Relaxed crystal structures

Zn2GeTe4 (I-4), relaxed in r2SCANh:
{"group": "I-4", "cell": {"a": 5.944, "c": 11.978}, "sites": [["Ge", "2a", 0, 0, 0], ["Zn", "2b", 0, 0, 0.5], ["Zn", "2c", 0, 0.5, 0.25], ["Te", "8g", 0.2616, 0.2276, 0.1328]]}

Be2GeTe4 (I-4), relaxed in r2SCAN+rVV10:
{"group": "I-4", "cell": {"a": 5.696, "c": 11.42}, "sites": [["Ge", "2a", 0, 0, 0], ["Be", "2b", 0, 0, 0.5], ["Be", "2c", 0, 0.5, 0.25], ["Te", "8g", 0.267, 0.2542, 0.1353]]}

Be2GeTe4 (I-42m), relaxed in r2SCAN+rVV10:
{"group": "I-42m", "cell": {"a": 5.728, "c": 11.326}, "sites": [["Ge", "2a", 0, 0, 0], ["Be", "4d", 0, 0.5, 0.25], ["Te", "8i", 0.2674, 0.2674, 0.1281]]}

Zn16Ge7Te32 (P-42m), no spin, relaxed in r2SCAN+rVV10:
{"group": "P-42m", "cell": {"a": 11.971, "c": 11.75}, "sites": [["Ge", "1d", 0.5, 0.5, 0], ["Ge", "2e", 0.5, 0, 0], ["Ge", "4n", 0.2576, 0.2576, 0.4914], ["Zn", "8o", -0.0034, 0.2474, 0.2574], ["Zn", "8o", 0.5063, 0.25, 0.2442], ["Te", "4n", 0.0838, 0.0838, 0.1363], ["Te", "4n", 0.6302, 0.6302, 0.1176], ["Te", "8o", 0.6373, 0.1292, 0.1129], ["Te", "4n", 0.3844, 0.3844, 0.618], ["Te", "4n", 0.1275, 0.1275, 0.6044], ["Te", "8o", 0.3845, 0.1206, 0.3763]]}

Zn3GeTe5 (P1), relaxed in r2SCAN+rVV10:
{"group": "P1", "cell": {"a": 7.295, "b": 7.327, "c": 5.961, "alpha": 65.87, "beta": 65.74, "gamma": 80.61}, "sites": [["Ge", "1a", 0, 0, 0], ["Zn", "1a", 0.3852, 0.2076, 0.1895], ["Zn", "1a", 0.5924, 0.7895, 0.8223], ["Zn", "1a", 0.7991, 0.4126, 0.4262], ["Te", "1a", 0.281, 0.8777, 0.1926], ["Te", "1a", 0.4747, 0.5135, 0.7444], ["Te", "1a", 0.6941, 0.1073, 0.3572], ["Te", "1a", 0.915, 0.6966, 0.9408], ["Te", "1a", 0.1087, 0.3206, 0.5693]]}

Be3GeTe5 (P1), relaxed in r2SCAN+rVV10:
{"group": "P1", "cell": {"a": 6.975, "b": 6.992, "c": 5.702, "alpha": 65.95, "beta": 65.76, "gamma": 80.63}, "sites": [["Ge", "1a", 0, 0, 0], ["Be", "1a", 0.3945, 0.2036, 0.1957], ["Be", "1a", 0.5931, 0.789, 0.8221], ["Be", "1a", 0.7909, 0.4058, 0.4265], ["Te", "1a", 0.305, 0.8855, 0.1798], ["Te", "1a", 0.4943, 0.5016, 0.7639], ["Te", "1a", 0.6796, 0.1036, 0.383], ["Te", "1a", 0.8958, 0.6807, 0.9558], ["Te", "1a", 0.1064, 0.323, 0.5351]]}

Ag2GeTe3 (Cc), relaxed in r2SCAN+rVV10:
{"group": "Cc", "cell": {"a": 7.069, "b": 13.653, "c": 7.155, "beta": 91.86}, "sites": [["Ge", "4a", 0, 0.074, 0], ["Ag", "4a", -0.1222, 0.363, -0.1278], ["Ag", "4a", 0.0218, 0.7575, 0.057], ["Te", "4a", 0.3627, 0.0645, 0.0156], ["Te", "4a", 0.3325, 0.4254, 0.1663], ["Te", "4a", 0.3977, 0.7343, 0.1598]]}

Zn2GeTe4 (P-3m1), relaxed in r2SCAN+rVV10:
{"group": "P-3m1", "cell": {"a": 4.113, "c": 13.902}, "sites": [["Ge", "1a", 0, 0, 0], ["Te", "2d", "1/3", "2/3", 0.1141], ["Zn", "2d", "1/3", "2/3", 0.3066], ["Te", "2d", "1/3", "2/3", 0.6201]]}
